Relaxed structures from a DFT study of Mo(CH2CHCHCH2)(CH2CHCCH2) adsorbed on Mo(110)

They can include metastable forms and reference structures, such as a clean host or a free molecule. Learned potentials proposed many of the starting structures, and made any amorphous part.

A slab (C8H11Mo65), relaxed in rev-vdW-DF2 with the first 32 atoms held:
84
Lattice="10.9074 0 0 -3.6358 10.2836 0 0 0 25" pbc="T T F"
Mo 0 0 6
Mo 2.727 0 6
Mo 5.454 0 6
Mo 8.181 0 6
Mo -0.909 2.571 6
Mo 1.818 2.571 6
Mo 4.545 2.571 6
Mo 7.272 2.571 6
Mo -1.818 5.142 6
Mo 0.909 5.142 6
Mo 3.636 5.142 6
Mo 6.363 5.142 6
Mo -2.727 7.713 6
Mo 0 7.713 6
Mo 2.727 7.713 6
Mo 5.454 7.713 6
Mo 0.909 1.285 8.226
Mo 3.636 1.285 8.226
Mo 6.363 1.285 8.226
Mo 9.089 1.285 8.226
Mo 0 3.856 8.226
Mo 2.727 3.856 8.226
Mo 5.454 3.856 8.226
Mo 8.181 3.856 8.226
Mo -0.909 6.427 8.226
Mo 1.818 6.427 8.226
Mo 4.545 6.427 8.226
Mo 7.272 6.427 8.226
Mo -1.818 8.998 8.226
Mo 0.909 8.998 8.226
Mo 3.636 8.998 8.226
Mo 6.363 8.998 8.226
Mo 8.179 0.013 10.447
Mo 4.528 2.552 10.437
Mo -2.695 7.724 10.442
Mo 0.01 0.003 10.46
Mo 2.727 0.016 10.451
Mo 1.818 2.577 10.461
Mo 7.258 2.563 10.468
Mo 9.99 2.579 10.468
Mo 0.886 5.149 10.476
Mo 3.635 5.133 10.472
Mo 6.366 5.13 10.455
Mo 9.078 5.138 10.478
Mo 0.008 7.718 10.468
Mo 2.73 7.705 10.456
Mo 5.447 7.712 10.466
Mo 1.828 10.282 10.475
Mo 6.343 1.249 12.611
Mo 0.903 1.282 12.606
Mo 3.628 1.294 12.597
Mo 9.074 1.261 12.59
Mo 0.025 3.845 12.591
Mo 2.735 3.846 12.593
Mo 5.464 3.823 12.649
Mo 7.288 6.487 12.591
Mo -1.851 8.997 12.646
Mo 0.887 9.025 12.568
Mo 3.626 8.966 12.648
Mo 6.356 9.028 12.573
Mo 8.15 3.793 12.743
Mo 4.571 6.44 12.696
Mo -0.881 6.453 12.735
Mo 1.848 6.456 12.654
H 9.124 3.46 14.392
C 3.414 7.257 14.437
C 8.581 6.272 14.482
Mo 6.486 5.186 14.632
C -1.642 7.556 14.598
H -2.31 8.475 14.639
H 2.394 6.875 14.748
H 3.409 8.361 14.704
C 8.275 3.913 15.095
C 4.507 6.567 15.177
H 3.577 4.62 15.324
H -0.86 7.642 15.368
C 8.547 5.261 15.502
C 4.387 5.247 15.713
H 5.217 7.246 15.674
H 8.118 3.15 15.864
C 5.355 4.673 16.56
H 8.712 5.542 16.551
H 5.247 3.633 16.867
H 5.935 5.313 17.236

A slab (C8H11Mo65), relaxed in rev-vdW-DF2 with the first 32 atoms held:
84
Lattice="10.9074 0 0 -3.6358 10.2836 0 0 0 25" pbc="T T F"
Mo 0 0 6
Mo 2.727 0 6
Mo 5.454 0 6
Mo 8.181 0 6
Mo -0.909 2.571 6
Mo 1.818 2.571 6
Mo 4.545 2.571 6
Mo 7.272 2.571 6
Mo -1.818 5.142 6
Mo 0.909 5.142 6
Mo 3.636 5.142 6
Mo 6.363 5.142 6
Mo -2.727 7.713 6
Mo 0 7.713 6
Mo 2.727 7.713 6
Mo 5.454 7.713 6
Mo 0.909 1.285 8.226
Mo 3.636 1.285 8.226
Mo 6.363 1.285 8.226
Mo 9.089 1.285 8.226
Mo 0 3.856 8.226
Mo 2.727 3.856 8.226
Mo 5.454 3.856 8.226
Mo 8.181 3.856 8.226
Mo -0.909 6.427 8.226
Mo 1.818 6.427 8.226
Mo 4.545 6.427 8.226
Mo 7.272 6.427 8.226
Mo -1.818 8.998 8.226
Mo 0.909 8.998 8.226
Mo 3.636 8.998 8.226
Mo 6.363 8.998 8.226
Mo 4.541 2.554 10.448
Mo 6.37 5.194 10.428
Mo -0.012 7.698 10.44
Mo 0.003 0.003 10.46
Mo 8.164 0.016 10.467
Mo 1.813 2.555 10.461
Mo 7.264 2.597 10.454
Mo 9.995 2.568 10.465
Mo 0.911 5.139 10.465
Mo 3.629 5.131 10.473
Mo -1.82 5.151 10.467
Mo -2.71 7.717 10.466
Mo 2.724 7.716 10.496
Mo 5.461 7.729 10.45
Mo -0.908 10.243 10.452
Mo 1.805 10.277 10.452
Mo 9.099 1.242 12.638
Mo 0.891 1.272 12.608
Mo 3.587 1.298 12.619
Mo -0.013 3.84 12.589
Mo 5.451 3.915 12.61
Mo 8.174 3.854 12.61
Mo -0.905 6.423 12.613
Mo 7.281 6.382 12.634
Mo 1.781 6.451 12.587
Mo -1.796 8.996 12.596
Mo 3.68 8.991 12.624
Mo 6.332 9.023 12.578
Mo 6.374 1.293 12.718
Mo 2.665 3.835 12.727
Mo 4.559 6.465 12.743
Mo 0.898 9.05 12.766
C 7.779 1.75 14.521
Mo 4.685 2.77 14.544
H 2.114 4.594 14.46
C 4.885 5.148 14.513
H 6.965 5.875 14.647
C 5.876 6.209 14.61
C 2.598 10.017 14.57
H 8.642 1.075 14.808
H 3.527 9.393 14.756
C 6.439 1.173 14.878
C 1.34 9.333 14.92
H 7.936 2.744 14.981
C 2.849 3.936 15.107
H 5.716 6.987 15.371
H 1.469 8.359 15.411
H 0.588 9.953 15.432
C 4.011 4.661 15.541
H 5.981 1.532 15.853
H 2.222 3.439 15.856
H 4.235 4.863 16.596

A slab (C8H11Mo65), relaxed in rev-vdW-DF2 with the first 32 atoms held:
84
Lattice="10.9074 0 0 -3.6358 10.2836 0 0 0 25" pbc="T T F"
Mo 0 0 6
Mo 2.727 0 6
Mo 5.454 0 6
Mo 8.181 0 6
Mo -0.909 2.571 6
Mo 1.818 2.571 6
Mo 4.545 2.571 6
Mo 7.272 2.571 6
Mo -1.818 5.142 6
Mo 0.909 5.142 6
Mo 3.636 5.142 6
Mo 6.363 5.142 6
Mo -2.727 7.713 6
Mo 0 7.713 6
Mo 2.727 7.713 6
Mo 5.454 7.713 6
Mo 0.909 1.285 8.226
Mo 3.636 1.285 8.226
Mo 6.363 1.285 8.226
Mo 9.089 1.285 8.226
Mo 0 3.856 8.226
Mo 2.727 3.856 8.226
Mo 5.454 3.856 8.226
Mo 8.181 3.856 8.226
Mo -0.909 6.427 8.226
Mo 1.818 6.427 8.226
Mo 4.545 6.427 8.226
Mo 7.272 6.427 8.226
Mo -1.818 8.998 8.226
Mo 0.909 8.998 8.226
Mo 3.636 8.998 8.226
Mo 6.363 8.998 8.226
Mo -0.889 2.601 10.416
Mo 0.928 5.151 10.449
Mo 2.706 7.687 10.436
Mo 4.548 10.27 10.434
Mo 2.712 0.003 10.462
Mo 10.899 0.001 10.485
Mo 1.825 2.567 10.476
Mo 4.546 2.565 10.465
Mo 7.255 2.583 10.472
Mo -1.816 5.144 10.473
Mo 3.649 5.133 10.475
Mo 6.362 5.152 10.456
Mo -0.003 7.718 10.469
Mo 5.441 7.7 10.46
Mo 8.167 7.719 10.473
Mo 1.813 10.276 10.472
Mo 0.935 1.243 12.638
Mo 9.107 1.351 12.568
Mo 0.007 3.866 12.624
Mo 2.661 3.871 12.601
Mo 8.201 3.887 12.624
Mo 1.823 6.434 12.592
Mo 4.543 6.383 12.624
Mo 7.271 6.405 12.607
Mo -0.923 6.451 12.6
Mo -1.815 8.986 12.611
Mo 0.908 8.991 12.599
Mo 3.648 8.959 12.626
Mo 3.648 1.313 12.657
Mo 6.39 1.291 12.685
Mo 5.439 3.822 12.658
Mo 6.324 8.97 12.781
C 5.207 2.094 14.431
C 9.624 2.923 14.409
H 7.401 9.178 14.435
C 9.909 1.457 14.473
Mo 4.473 10.217 14.623
H 4.187 1.699 14.735
H 5.172 3.197 14.702
H -0.347 3.531 14.672
H 8.832 3.319 15.082
C 6.291 1.436 15.226
C 6.502 9.425 15.168
C 10.114 0.544 15.534
H 1.692 9.801 15.47
H 6.972 2.144 15.719
C 6.161 0.141 15.815
H 6.564 8.691 15.976
H 10.174 0.868 16.581
C 3.519 9.859 16.655
H 3.381 8.834 17.002
H 7.731 0.222 17.326

A slab (C8H11Mo65), relaxed in rev-vdW-DF2 with the first 32 atoms held:
84
Lattice="10.9074 0 0 -3.6358 10.2836 0 0 0 25" pbc="T T F"
Mo 0 0 6
Mo 2.727 0 6
Mo 5.454 0 6
Mo 8.181 0 6
Mo -0.909 2.571 6
Mo 1.818 2.571 6
Mo 4.545 2.571 6
Mo 7.272 2.571 6
Mo -1.818 5.142 6
Mo 0.909 5.142 6
Mo 3.636 5.142 6
Mo 6.363 5.142 6
Mo -2.727 7.713 6
Mo 0 7.713 6
Mo 2.727 7.713 6
Mo 5.454 7.713 6
Mo 0.909 1.285 8.226
Mo 3.636 1.285 8.226
Mo 6.363 1.285 8.226
Mo 9.089 1.285 8.226
Mo 0 3.856 8.226
Mo 2.727 3.856 8.226
Mo 5.454 3.856 8.226
Mo 8.181 3.856 8.226
Mo -0.909 6.427 8.226
Mo 1.818 6.427 8.226
Mo 4.545 6.427 8.226
Mo 7.272 6.427 8.226
Mo -1.818 8.998 8.226
Mo 0.909 8.998 8.226
Mo 3.636 8.998 8.226
Mo 6.363 8.998 8.226
Mo 2.742 0.029 10.449
Mo 6.339 5.116 10.413
Mo 4.54 2.55 10.451
Mo -0.908 2.568 10.473
Mo 1.827 2.575 10.453
Mo 7.263 2.568 10.456
Mo 0.903 5.148 10.466
Mo 3.638 5.141 10.474
Mo 9.081 5.151 10.472
Mo -2.72 7.718 10.46
Mo 0.012 7.726 10.454
Mo 2.737 7.713 10.467
Mo 5.45 7.706 10.46
Mo -3.627 10.282 10.481
Mo 1.828 10.281 10.467
Mo 4.563 10.273 10.479
Mo 0.928 1.237 12.648
Mo 3.621 1.269 12.601
Mo 6.366 1.294 12.612
Mo 9.014 1.328 12.618
Mo 5.448 3.838 12.613
Mo 0.013 3.858 12.571
Mo 2.704 3.851 12.601
Mo 8.214 3.863 12.632
Mo 1.85 6.417 12.604
Mo 7.21 6.405 12.574
Mo -1.727 8.963 12.649
Mo 0.933 8.997 12.615
Mo 3.656 8.985 12.602
Mo 4.538 6.415 12.653
Mo -0.874 6.444 12.776
Mo 6.43 9.039 12.771
C 10.261 0.508 14.35
H -0.709 5.255 14.353
C 5.89 5.318 14.422
C 7.375 5.487 14.436
H 0.266 1.152 14.614
H 9.381 1.142 14.697
H 5.596 4.23 14.659
Mo -2.659 7.641 14.668
H 5.304 5.927 15.14
C -1.247 5.985 15.118
C 6.697 9.551 15.172
C 8.334 5.527 15.483
H 5.741 9.183 15.567
H -0.529 6.151 15.928
H -2.234 10.101 15.877
C -3.04 9.368 15.999
H 8.068 5.309 16.524
C -2.838 8.253 16.848
H 7.208 7.702 17.244
H -1.941 8.224 17.47

A slab (C8H11Mo65), relaxed in rev-vdW-DF2 with the first 32 atoms held:
84
Lattice="10.9074 0 0 -3.6358 10.2836 0 0 0 25" pbc="T T F"
Mo 0 0 6
Mo 2.727 0 6
Mo 5.454 0 6
Mo 8.181 0 6
Mo -0.909 2.571 6
Mo 1.818 2.571 6
Mo 4.545 2.571 6
Mo 7.272 2.571 6
Mo -1.818 5.142 6
Mo 0.909 5.142 6
Mo 3.636 5.142 6
Mo 6.363 5.142 6
Mo -2.727 7.713 6
Mo 0 7.713 6
Mo 2.727 7.713 6
Mo 5.454 7.713 6
Mo 0.909 1.285 8.226
Mo 3.636 1.285 8.226
Mo 6.363 1.285 8.226
Mo 9.089 1.285 8.226
Mo 0 3.856 8.226
Mo 2.727 3.856 8.226
Mo 5.454 3.856 8.226
Mo 8.181 3.856 8.226
Mo -0.909 6.427 8.226
Mo 1.818 6.427 8.226
Mo 4.545 6.427 8.226
Mo 7.272 6.427 8.226
Mo -1.818 8.998 8.226
Mo 0.909 8.998 8.226
Mo 3.636 8.998 8.226
Mo 6.363 8.998 8.226
Mo -1.803 5.161 10.443
Mo 0.927 5.153 10.442
Mo 1.787 10.264 10.43
Mo 4.523 10.259 10.431
Mo 2.712 0.001 10.457
Mo 10.887 0.009 10.475
Mo -0.908 2.599 10.461
Mo 1.828 2.567 10.463
Mo 4.558 2.567 10.486
Mo 7.275 2.583 10.494
Mo 3.658 5.128 10.473
Mo 6.394 5.133 10.48
Mo -0.005 7.718 10.467
Mo 2.727 7.703 10.469
Mo 5.464 7.694 10.455
Mo 8.175 7.719 10.455
Mo 6.318 1.169 12.626
Mo 0.897 1.277 12.618
Mo 0.024 3.892 12.602
Mo 2.698 3.898 12.607
Mo 1.839 6.43 12.594
Mo 4.56 6.428 12.601
Mo -0.909 6.483 12.566
Mo 7.266 6.462 12.615
Mo -1.821 9.022 12.605
Mo 0.903 9.011 12.599
Mo 3.613 8.953 12.58
Mo 6.408 8.999 12.643
Mo 9.063 1.237 12.703
Mo 3.652 1.295 12.666
Mo 8.234 3.939 12.703
Mo 5.482 3.843 12.807
C 3.791 3.014 14.391
C 9.529 0.047 14.607
C 10.105 1.399 14.629
Mo 7.101 2.472 14.577
C -1.11 3.895 14.631
H 3.522 1.941 14.675
C 9.228 2.552 14.69
H 2.897 3.631 14.73
H 0.298 1.515 14.836
H -0.004 3.961 14.845
H 6.666 9.537 14.788
C 5.01 3.386 15.178
H -1.617 4.696 15.181
H 4.998 10.151 15.214
H 5.104 4.453 15.436
C 5.522 2.445 16.148
H 5.022 1.473 16.23
C 6.737 2.668 16.835
H 7.098 3.69 17.002
H 7.102 1.921 17.54

A slab (C8H11Mo65), relaxed in rev-vdW-DF2 with the first 32 atoms held:
84
Lattice="10.9074 0 0 -3.6358 10.2836 0 0 0 25" pbc="T T F"
Mo 0 0 6
Mo 2.727 0 6
Mo 5.454 0 6
Mo 8.181 0 6
Mo -0.909 2.571 6
Mo 1.818 2.571 6
Mo 4.545 2.571 6
Mo 7.272 2.571 6
Mo -1.818 5.142 6
Mo 0.909 5.142 6
Mo 3.636 5.142 6
Mo 6.363 5.142 6
Mo -2.727 7.713 6
Mo 0 7.713 6
Mo 2.727 7.713 6
Mo 5.454 7.713 6
Mo 0.909 1.285 8.226
Mo 3.636 1.285 8.226
Mo 6.363 1.285 8.226
Mo 9.089 1.285 8.226
Mo 0 3.856 8.226
Mo 2.727 3.856 8.226
Mo 5.454 3.856 8.226
Mo 8.181 3.856 8.226
Mo -0.909 6.427 8.226
Mo 1.818 6.427 8.226
Mo 4.545 6.427 8.226
Mo 7.272 6.427 8.226
Mo -1.818 8.998 8.226
Mo 0.909 8.998 8.226
Mo 3.636 8.998 8.226
Mo 6.363 8.998 8.226
Mo 9.997 2.554 10.449
Mo 3.665 5.161 10.433
Mo 7.243 10.26 10.434
Mo 8.16 0.003 10.483
Mo 1.81 2.573 10.45
Mo 4.563 2.597 10.459
Mo 7.269 2.568 10.471
Mo -1.808 5.141 10.468
Mo 0.933 5.157 10.459
Mo 6.368 5.162 10.452
Mo 0.006 7.724 10.456
Mo 2.74 7.713 10.47
Mo 5.459 7.712 10.482
Mo 8.181 7.698 10.469
Mo -0.933 10.271 10.451
Mo 1.81 10.27 10.478
Mo 8.155 3.876 12.547
Mo 0.902 1.307 12.624
Mo 1.832 6.422 12.61
Mo 4.564 6.405 12.594
Mo 0.95 8.921 12.61
Mo 3.64 9.01 12.617
Mo 6.381 9.027 12.601
Mo -1.83 9.055 12.629
Mo 3.65 1.208 12.675
Mo 6.338 1.326 12.738
Mo 9.117 1.304 12.657
Mo 2.735 3.841 12.655
Mo 5.431 3.849 12.659
Mo -0.923 6.378 12.686
Mo 7.299 6.456 12.654
Mo -0.061 3.88 12.776
C 9.387 3.13 14.441
C -0.378 9.957 14.389
Mo 1.891 2.522 14.503
C 5.743 2.542 14.687
H 0.441 9.26 14.746
C 3.519 1.106 14.787
C 4.966 1.324 14.785
H 9.326 2.08 14.827
H 5.125 3.482 14.779
H 8.459 3.668 14.767
C -0.297 5.316 14.762
C -1.498 6.176 14.84
H -1.364 9.558 14.752
C -0.269 3.83 14.893
H 5.547 0.441 15.111
H 0.622 5.783 15.141
H 8.474 5.705 15.177
H 6.632 2.6 15.323
H -1.324 7.118 15.374
H 0.251 3.423 15.804
